Relaxed structures: P21/c La2SiO5(100) on P-3m1 MgI2(0001)

3 cells of La2SiO5(100) on 10 of MgI2(0001), with [010] along [1-100]; the film is strained by −1.2% and −4.1% in the plane and +3.1% along its normal. The learned potential PET-MAD placed the film on the substrate, for up to three pairs of terminations. DFT then relaxed up to 6 Å on each side of the interface, with the rest of the substrate held and the rest of the film rigid, and the same atoms of each slab alone.

The interface (60 I, 72 La, 30 Mg, 180 O and 36 Si atoms), relaxed in r2SCAN+rVV10:
378
Lattice="0 7.1972 0 -20.7766 0 0 0 0 60.48" pbc="T T F"
I -18.702 1.196 7.644
I -14.547 1.196 7.644
I -10.391 1.196 7.644
I -6.236 1.196 7.644
I -2.08 1.196 7.644
I -16.624 4.794 7.644
I -12.469 4.794 7.644
I -8.313 4.794 7.644
I -4.158 4.794 7.644
I -0.003 4.794 7.644
Mg -18.704 3.593 9.297
Mg -14.549 3.593 9.297
Mg -10.393 3.593 9.297
Mg -6.238 3.593 9.297
Mg -2.083 3.593 9.297
Mg -16.626 7.192 9.297
Mg -12.471 7.192 9.297
Mg -8.316 7.192 9.297
Mg -4.16 7.192 9.297
Mg -0.005 7.192 9.297
I -16.626 2.395 10.958
I -12.471 2.395 10.958
I -8.316 2.395 10.958
I -4.16 2.395 10.958
I -0.005 2.395 10.958
I -18.704 5.993 10.958
I -14.549 5.993 10.958
I -10.393 5.993 10.958
I -6.238 5.993 10.958
I -2.083 5.993 10.958
I -18.699 1.2 14.478
I -14.544 1.2 14.478
I -10.388 1.2 14.478
I -6.233 1.2 14.478
I -2.078 1.2 14.478
I -16.621 4.798 14.478
I -12.466 4.798 14.478
I -8.311 4.798 14.478
I -4.155 4.798 14.478
I 0 4.798 14.478
Mg -16.621 0 16.144
Mg -12.466 0 16.144
Mg -8.311 0 16.144
Mg -4.155 0 16.144
Mg 0 0 16.144
Mg -18.699 3.599 16.144
Mg -14.544 3.599 16.144
Mg -10.388 3.599 16.144
Mg -6.233 3.599 16.144
Mg -2.078 3.599 16.144
I -16.621 2.399 17.809
I -12.466 2.399 17.809
I -8.311 2.399 17.809
I -4.155 2.399 17.809
I 0 2.399 17.809
I -18.699 5.998 17.809
I -14.544 5.998 17.809
I -10.388 5.998 17.809
I -6.233 5.998 17.809
I -2.078 5.998 17.809
I -18.716 1.203 21.275
I -14.528 1.199 21.311
I -10.399 1.211 21.274
I -6.214 1.191 21.281
I -2.078 1.206 21.3
I -8.32 4.786 21.345
I -16.613 4.789 21.376
I -12.465 4.806 21.388
I -4.126 4.789 21.38
I -0.019 4.808 21.354
Mg -16.628 0.059 22.925
Mg -8.341 0.058 22.92
Mg -12.448 0.049 23
Mg -4.115 0.058 22.979
Mg -0.017 0.053 22.986
Mg -10.382 3.543 23.037
Mg -6.223 3.53 22.986
Mg -18.746 3.551 22.995
Mg -14.518 3.554 23.043
Mg -2.066 3.546 23.06
I -18.692 6.026 24.61
I -6.243 6.008 24.559
I -16.642 2.385 24.654
I -12.447 2.373 24.705
I -8.29 2.385 24.669
I -4.162 2.385 24.719
I -0.001 2.397 24.693
I -14.568 5.998 24.687
I -10.372 6.019 24.66
I -2.051 6.008 24.702
O -2.426 2.953 27.834
O -19.75 3.324 27.833
O -5.919 3.32 27.81
O -14.087 0.875 27.899
O -7.17 0.852 27.914
O -0.236 0.857 27.909
O -16.263 2.935 27.936
O -9.394 2.946 27.878
O -12.845 3.354 27.869
O -17.548 5.401 27.946
O -3.704 5.411 27.917
La -16.383 0.594 27.976
La -9.469 0.605 27.974
La -2.539 0.614 27.957
O -10.645 5.42 28.01
La -19.853 5.663 27.978
La -12.934 5.687 27.983
La -6.002 5.657 28
Si -6.096 1.915 28.549
O -18.631 0.893 28.636
O -11.712 0.915 28.64
O -4.783 0.902 28.634
Si -19.938 1.912 28.557
Si -13.025 1.929 28.568
Si -16.47 4.366 28.609
Si -9.559 4.357 28.607
Si -2.626 4.361 28.561
O -1.32 5.381 28.649
O -15.169 5.394 28.68
O -8.244 5.367 28.664
O -20.204 2.204 30.191
O -13.288 2.2 30.205
O -6.354 2.213 30.185
O -16.743 4.102 30.245
O -9.798 4.067 30.243
O -2.894 4.072 30.196
O -16.338 0.504 30.282
O -9.408 0.503 30.277
O -2.485 0.507 30.269
O -19.803 5.782 30.286
O -12.877 5.791 30.296
O -5.946 5.786 30.308
La -18.623 0.461 31.11
La -11.697 0.464 31.112
La -4.77 0.468 31.107
La -15.158 5.838 31.14
La -8.233 5.831 31.133
La -1.313 5.829 31.111
La -15.429 2.28 31.524
La -8.496 2.273 31.529
La -1.57 2.272 31.526
La -18.889 4.016 31.537
La -11.961 4.016 31.532
La -5.032 4.014 31.538
O -13.906 0.349 32.448
O -6.98 0.348 32.447
O -0.061 0.345 32.446
O -17.668 2.206 32.389
O -10.738 2.208 32.392
O -3.808 2.207 32.39
O -14.196 4.078 32.393
O -7.269 4.078 32.393
O -0.353 4.081 32.386
O -17.376 5.956 32.448
O -10.447 5.953 32.446
O -3.52 5.951 32.444
Si -14.107 0.731 34.032
Si -7.181 0.731 34.032
Si -0.256 0.731 34.032
O -15.321 1.836 33.993
O -8.396 1.836 33.993
O -1.47 1.836 33.993
O -18.782 4.464 33.995
O -11.857 4.464 33.995
O -4.931 4.464 33.995
Si -17.565 5.567 34.031
Si -10.639 5.567 34.031
Si -3.714 5.567 34.031
O -19.815 1.633 34.624
O -12.889 1.633 34.624
O -5.964 1.633 34.624
O -16.348 4.663 34.62
O -9.422 4.663 34.62
O -2.497 4.663 34.62
La -17.49 2.392 34.851
La -10.565 2.392 34.851
La -3.639 2.392 34.851
La -14.028 3.906 34.85
La -7.102 3.906 34.85
La -0.177 3.906 34.85
O -14.319 6.67 35.006
O -7.393 6.67 35.006
O -0.468 6.67 35.006
O -17.775 6.826 35.005
O -10.85 6.826 35.005
O -3.924 6.826 35.005
O -19.155 3.069 36.719
O -12.229 3.069 36.719
O -5.304 3.069 36.719
O -15.698 3.227 36.718
O -8.772 3.227 36.718
O -1.847 3.227 36.718
La -19.44 0.309 36.874
La -12.514 0.309 36.874
La -5.589 0.309 36.874
La -15.979 5.988 36.874
La -9.053 5.988 36.874
La -2.127 5.988 36.874
O -17.121 1.063 37.103
O -10.196 1.063 37.103
O -3.27 1.063 37.103
O -20.582 5.232 37.097
O -13.656 5.232 37.097
O -6.731 5.232 37.097
O -14.685 0.867 37.729
O -7.759 0.867 37.729
O -0.834 0.867 37.729
Si -15.904 1.967 37.693
Si -8.978 1.967 37.693
Si -2.053 1.967 37.693
Si -19.366 4.329 37.691
Si -12.44 4.329 37.691
Si -5.514 4.329 37.691
O -18.148 5.432 37.73
O -11.223 5.432 37.73
O -4.297 5.432 37.73
O -19.283 0.467 39.338
O -12.357 0.467 39.338
O -5.432 0.467 39.338
O -16.094 2.351 39.28
O -9.169 2.351 39.28
O -2.243 2.351 39.28
O -19.558 3.947 39.279
O -12.632 3.947 39.279
O -5.707 3.947 39.279
O -15.82 5.833 39.337
O -8.895 5.833 39.337
O -1.969 5.833 39.337
La -14.588 0.463 40.205
La -7.663 0.463 40.205
La -0.737 0.463 40.205
La -18.05 5.832 40.204
La -11.124 5.832 40.204
La -4.199 5.832 40.204
La -18.344 2.234 40.585
La -11.418 2.234 40.585
La -4.493 2.234 40.585
La -14.88 4.063 40.587
La -7.955 4.063 40.587
La -1.029 4.063 40.587
O -16.837 0.347 41.511
O -9.912 0.347 41.511
O -2.986 0.347 41.511
O -20.576 2.234 41.451
O -13.65 2.234 41.451
O -6.725 2.234 41.451
O -17.112 4.065 41.45
O -10.186 4.065 41.45
O -3.261 4.065 41.45
O -20.3 5.948 41.508
O -13.375 5.948 41.508
O -6.449 5.948 41.508
Si -17.032 0.731 43.097
Si -10.107 0.731 43.097
Si -3.181 0.731 43.097
O -18.247 1.836 43.059
O -11.321 1.836 43.059
O -4.396 1.836 43.059
O -14.783 4.464 43.061
O -7.857 4.464 43.061
O -0.931 4.464 43.061
Si -20.491 5.567 43.096
Si -13.565 5.567 43.096
Si -6.64 5.567 43.096
O -15.815 1.633 43.69
O -8.89 1.633 43.69
O -1.964 1.633 43.69
O -19.274 4.663 43.686
O -12.348 4.663 43.686
O -5.423 4.663 43.686
La -20.416 2.392 43.917
La -13.49 2.392 43.917
La -6.565 2.392 43.917
La -16.953 3.906 43.916
La -10.028 3.906 43.916
La -3.102 3.906 43.916
O -17.244 6.67 44.072
O -10.319 6.67 44.072
O -3.393 6.67 44.072
O -20.701 6.826 44.071
O -13.775 6.826 44.071
O -6.85 6.826 44.071
O -15.155 3.069 45.784
O -8.229 3.069 45.784
O -1.304 3.069 45.784
O -18.623 3.227 45.784
O -11.698 3.227 45.784
O -4.772 3.227 45.784
La -15.44 0.309 45.94
La -8.514 0.309 45.94
La -1.589 0.309 45.94
La -18.904 5.988 45.939
La -11.979 5.988 45.939
La -5.053 5.988 45.939
O -20.047 1.063 46.169
O -13.121 1.063 46.169
O -6.196 1.063 46.169
O -16.582 5.232 46.163
O -9.656 5.232 46.163
O -2.731 5.232 46.163
O -17.61 0.867 46.795
O -10.685 0.867 46.795
O -3.759 0.867 46.795
Si -18.829 1.967 46.759
Si -11.904 1.967 46.759
Si -4.978 1.967 46.759
Si -15.366 4.329 46.757
Si -8.44 4.329 46.757
Si -1.514 4.329 46.757
O -14.148 5.432 46.795
O -7.223 5.432 46.795
O -0.297 5.432 46.795
O -19.021 2.358 48.335
O -12.096 2.358 48.335
O -5.17 2.358 48.335
O -15.559 3.939 48.333
O -8.634 3.939 48.333
O -1.708 3.939 48.333
O -15.272 0.481 48.388
O -8.346 0.481 48.388
O -1.421 0.481 48.388
O -18.735 5.813 48.388
O -11.809 5.813 48.388
O -4.884 5.813 48.388
La -17.505 0.405 49.262
La -10.58 0.405 49.262
La -3.654 0.405 49.262
La -14.042 5.889 49.262
La -7.117 5.889 49.262
La -0.191 5.889 49.262
La -14.309 2.236 49.656
La -7.384 2.236 49.656
La -0.458 2.236 49.656
La -17.772 4.059 49.66
La -10.846 4.059 49.66
La -3.921 4.059 49.66
O -16.609 2.181 50.516
O -9.684 2.181 50.516
O -2.758 2.181 50.516
O -20.073 4.112 50.516
O -13.147 4.112 50.516
O -6.222 4.112 50.516
O -19.642 0.516 50.56
O -12.717 0.516 50.56
O -5.791 0.516 50.56
O -16.178 5.78 50.561
O -9.253 5.78 50.561
O -2.327 5.78 50.561
O -14.306 1.797 52.108
O -7.381 1.797 52.108
O -0.455 1.797 52.108
O -17.769 4.502 52.106
O -10.844 4.502 52.106
O -3.918 4.502 52.106
Si -19.917 0.794 52.195
Si -12.992 0.794 52.195
Si -6.066 0.794 52.195
Si -16.454 5.502 52.196
Si -9.529 5.502 52.196
Si -2.603 5.502 52.196
La -16.546 2.055 52.814
La -9.62 2.055 52.814
La -2.695 2.055 52.814
La -20.01 4.241 52.814
La -13.084 4.241 52.814
La -6.159 4.241 52.814
O -18.849 1.839 52.855
O -11.923 1.839 52.855
O -4.997 1.839 52.855
O -15.387 4.456 52.856
O -8.462 4.456 52.856
O -1.536 4.456 52.856
O -20.121 6.564 52.871
O -13.195 6.564 52.871
O -6.27 6.564 52.871
O -16.661 6.93 52.873
O -9.735 6.93 52.873
O -2.81 6.93 52.873

The strained slab of P21/c La2SiO5(100) alone (72 La, 180 O and 36 Si atoms), relaxed in r2SCAN+rVV10:
288
Lattice="0 7.1972 0 -20.7766 0 0 0 0 38.4" pbc="T T F"
O -14.076 0.869 6.715
O -7.15 0.869 6.715
O -0.226 0.869 6.715
O -16.281 2.963 6.693
O -9.355 2.963 6.692
O -2.431 2.963 6.691
O -19.744 3.348 6.691
O -12.818 3.348 6.691
O -5.892 3.349 6.691
O -17.539 5.442 6.716
O -10.613 5.442 6.715
O -3.688 5.442 6.715
La -16.382 0.643 6.797
La -9.456 0.643 6.797
La -2.531 0.643 6.796
La -19.845 5.668 6.797
La -12.919 5.668 6.797
La -5.993 5.668 6.796
Si -19.939 1.923 7.382
Si -13.013 1.923 7.383
Si -6.088 1.924 7.383
Si -16.476 4.388 7.383
Si -9.55 4.388 7.383
Si -2.625 4.388 7.383
O -18.627 0.909 7.467
O -11.701 0.909 7.467
O -4.777 0.909 7.467
O -15.164 5.402 7.468
O -8.239 5.402 7.468
O -1.313 5.402 7.468
O -20.215 2.197 9.019
O -13.29 2.197 9.019
O -6.364 2.197 9.019
O -16.752 4.115 9.02
O -9.827 4.115 9.02
O -2.901 4.115 9.02
O -16.332 0.522 9.091
O -9.407 0.522 9.091
O -2.481 0.522 9.091
O -19.795 5.79 9.092
O -12.869 5.79 9.092
O -5.944 5.79 9.092
La -18.624 0.467 9.93
La -11.698 0.467 9.93
La -4.772 0.467 9.93
La -15.16 5.846 9.93
La -8.235 5.846 9.93
La -1.309 5.845 9.93
La -15.427 2.292 10.339
La -8.501 2.292 10.339
La -1.576 2.291 10.339
La -18.889 4.021 10.34
La -11.963 4.021 10.34
La -5.038 4.021 10.34
O -17.664 2.218 11.194
O -10.738 2.218 11.194
O -3.813 2.218 11.194
O -14.2 4.094 11.194
O -7.274 4.094 11.194
O -0.349 4.094 11.194
O -13.91 0.353 11.255
O -6.984 0.353 11.255
O -0.059 0.353 11.255
O -17.371 5.96 11.253
O -10.446 5.96 11.253
O -3.52 5.959 11.253
Si -14.107 0.738 12.839
Si -7.181 0.738 12.839
Si -0.256 0.738 12.839
O -15.321 1.843 12.801
O -8.396 1.843 12.801
O -1.47 1.843 12.801
O -18.782 4.471 12.803
O -11.857 4.471 12.803
O -4.931 4.471 12.803
Si -17.565 5.574 12.838
Si -10.639 5.574 12.838
Si -3.714 5.574 12.838
O -19.815 1.64 13.432
O -12.889 1.64 13.432
O -5.964 1.64 13.432
O -16.348 4.67 13.428
O -9.422 4.67 13.428
O -2.497 4.67 13.428
La -17.49 2.399 13.659
La -10.565 2.399 13.659
La -3.639 2.399 13.659
La -14.028 3.913 13.658
La -7.102 3.913 13.658
La -0.177 3.913 13.658
O -14.319 6.678 13.813
O -7.393 6.678 13.813
O -0.468 6.678 13.813
O -17.775 6.833 13.813
O -10.85 6.833 13.813
O -3.924 6.833 13.813
O -19.155 3.076 15.526
O -12.229 3.076 15.526
O -5.304 3.076 15.526
O -15.698 3.234 15.526
O -8.772 3.234 15.526
O -1.847 3.234 15.526
La -19.44 0.316 15.682
La -12.514 0.316 15.682
La -5.589 0.316 15.682
La -15.979 5.995 15.681
La -9.053 5.995 15.681
La -2.127 5.995 15.681
O -17.121 1.071 15.911
O -10.196 1.071 15.911
O -3.27 1.071 15.911
O -20.582 5.239 15.904
O -13.656 5.239 15.904
O -6.731 5.239 15.904
O -14.685 0.874 16.537
O -7.759 0.874 16.537
O -0.834 0.874 16.537
Si -15.904 1.975 16.5
Si -8.978 1.975 16.5
Si -2.053 1.975 16.5
Si -19.366 4.336 16.499
Si -12.44 4.336 16.499
Si -5.514 4.336 16.499
O -18.148 5.439 16.537
O -11.223 5.439 16.537
O -4.297 5.439 16.537
O -19.283 0.474 18.146
O -12.357 0.474 18.146
O -5.432 0.474 18.146
O -16.094 2.358 18.088
O -9.169 2.358 18.088
O -2.243 2.358 18.088
O -19.558 3.954 18.087
O -12.632 3.954 18.087
O -5.707 3.954 18.087
O -15.82 5.84 18.144
O -8.895 5.84 18.144
O -1.969 5.84 18.144
La -14.588 0.47 19.013
La -7.663 0.47 19.013
La -0.737 0.47 19.013
La -18.05 5.84 19.011
La -11.124 5.84 19.011
La -4.199 5.84 19.011
La -18.344 2.241 19.392
La -11.418 2.241 19.392
La -4.493 2.241 19.392
La -14.88 4.07 19.395
La -7.955 4.07 19.395
La -1.029 4.07 19.395
O -16.837 0.355 20.318
O -9.912 0.355 20.318
O -2.986 0.355 20.318
O -20.576 2.241 20.258
O -13.65 2.241 20.258
O -6.725 2.241 20.258
O -17.112 4.072 20.258
O -10.186 4.072 20.258
O -3.261 4.072 20.258
O -20.3 5.955 20.316
O -13.375 5.955 20.316
O -6.449 5.955 20.316
Si -17.032 0.738 21.905
Si -10.107 0.738 21.905
Si -3.181 0.738 21.905
O -18.247 1.843 21.866
O -11.321 1.843 21.866
O -4.396 1.843 21.866
O -14.783 4.471 21.868
O -7.857 4.471 21.868
O -0.931 4.471 21.868
Si -20.491 5.574 21.904
Si -13.565 5.574 21.904
Si -6.64 5.574 21.904
O -15.815 1.64 22.497
O -8.89 1.64 22.497
O -1.964 1.64 22.497
O -19.274 4.67 22.494
O -12.348 4.67 22.494
O -5.423 4.67 22.494
La -20.416 2.399 22.725
La -13.49 2.399 22.725
La -6.565 2.399 22.725
La -16.953 3.913 22.724
La -10.028 3.913 22.724
La -3.102 3.913 22.724
O -17.244 6.678 22.879
O -10.319 6.678 22.879
O -3.393 6.678 22.879
O -20.701 6.833 22.878
O -13.775 6.833 22.878
O -6.85 6.833 22.878
O -15.155 3.076 24.592
O -8.229 3.076 24.592
O -1.304 3.076 24.592
O -18.623 3.234 24.592
O -11.698 3.234 24.592
O -4.772 3.234 24.592
La -15.44 0.316 24.747
La -8.514 0.316 24.747
La -1.589 0.316 24.747
La -18.904 5.995 24.747
La -11.979 5.995 24.747
La -5.053 5.995 24.747
O -20.047 1.071 24.977
O -13.121 1.071 24.977
O -6.196 1.071 24.977
O -16.582 5.239 24.97
O -9.656 5.239 24.97
O -2.731 5.239 24.97
O -17.61 0.874 25.603
O -10.685 0.874 25.603
O -3.759 0.874 25.603
Si -18.829 1.975 25.566
Si -11.904 1.975 25.566
Si -4.978 1.975 25.566
Si -15.366 4.336 25.565
Si -8.44 4.336 25.565
Si -1.514 4.336 25.565
O -14.148 5.439 25.603
O -7.223 5.439 25.603
O -0.297 5.439 25.603
O -19.021 2.366 27.142
O -12.096 2.366 27.142
O -5.17 2.366 27.142
O -15.559 3.946 27.141
O -8.634 3.946 27.141
O -1.708 3.946 27.141
O -15.272 0.488 27.196
O -8.346 0.488 27.196
O -1.421 0.488 27.196
O -18.735 5.821 27.196
O -11.809 5.821 27.196
O -4.884 5.821 27.196
La -17.505 0.412 28.069
La -10.58 0.412 28.069
La -3.654 0.412 28.069
La -14.042 5.896 28.07
La -7.117 5.896 28.07
La -0.191 5.896 28.07
La -14.309 2.243 28.464
La -7.384 2.243 28.464
La -0.458 2.243 28.464
La -17.772 4.066 28.467
La -10.846 4.066 28.467
La -3.921 4.066 28.467
O -16.609 2.188 29.323
O -9.684 2.188 29.323
O -2.758 2.188 29.323
O -20.073 4.119 29.324
O -13.147 4.119 29.324
O -6.222 4.119 29.324
O -19.642 0.523 29.368
O -12.717 0.523 29.368
O -5.791 0.523 29.368
O -16.178 5.787 29.369
O -9.253 5.787 29.369
O -2.327 5.787 29.369
O -14.306 1.804 30.915
O -7.381 1.804 30.915
O -0.455 1.804 30.915
O -17.769 4.509 30.914
O -10.844 4.509 30.914
O -3.918 4.509 30.914
Si -19.917 0.801 31.002
Si -12.992 0.801 31.002
Si -6.066 0.801 31.002
Si -16.454 5.509 31.004
Si -9.529 5.509 31.004
Si -2.603 5.509 31.004
La -16.546 2.062 31.622
La -9.62 2.062 31.622
La -2.695 2.062 31.622
La -20.01 4.248 31.621
La -13.084 4.248 31.621
La -6.159 4.248 31.621
O -18.849 1.846 31.663
O -11.923 1.846 31.663
O -4.997 1.846 31.663
O -15.387 4.463 31.664
O -8.462 4.463 31.664
O -1.536 4.463 31.664
O -20.121 6.571 31.679
O -13.195 6.571 31.679
O -6.27 6.571 31.679
O -16.661 6.937 31.68
O -9.735 6.937 31.68
O -2.81 6.937 31.68
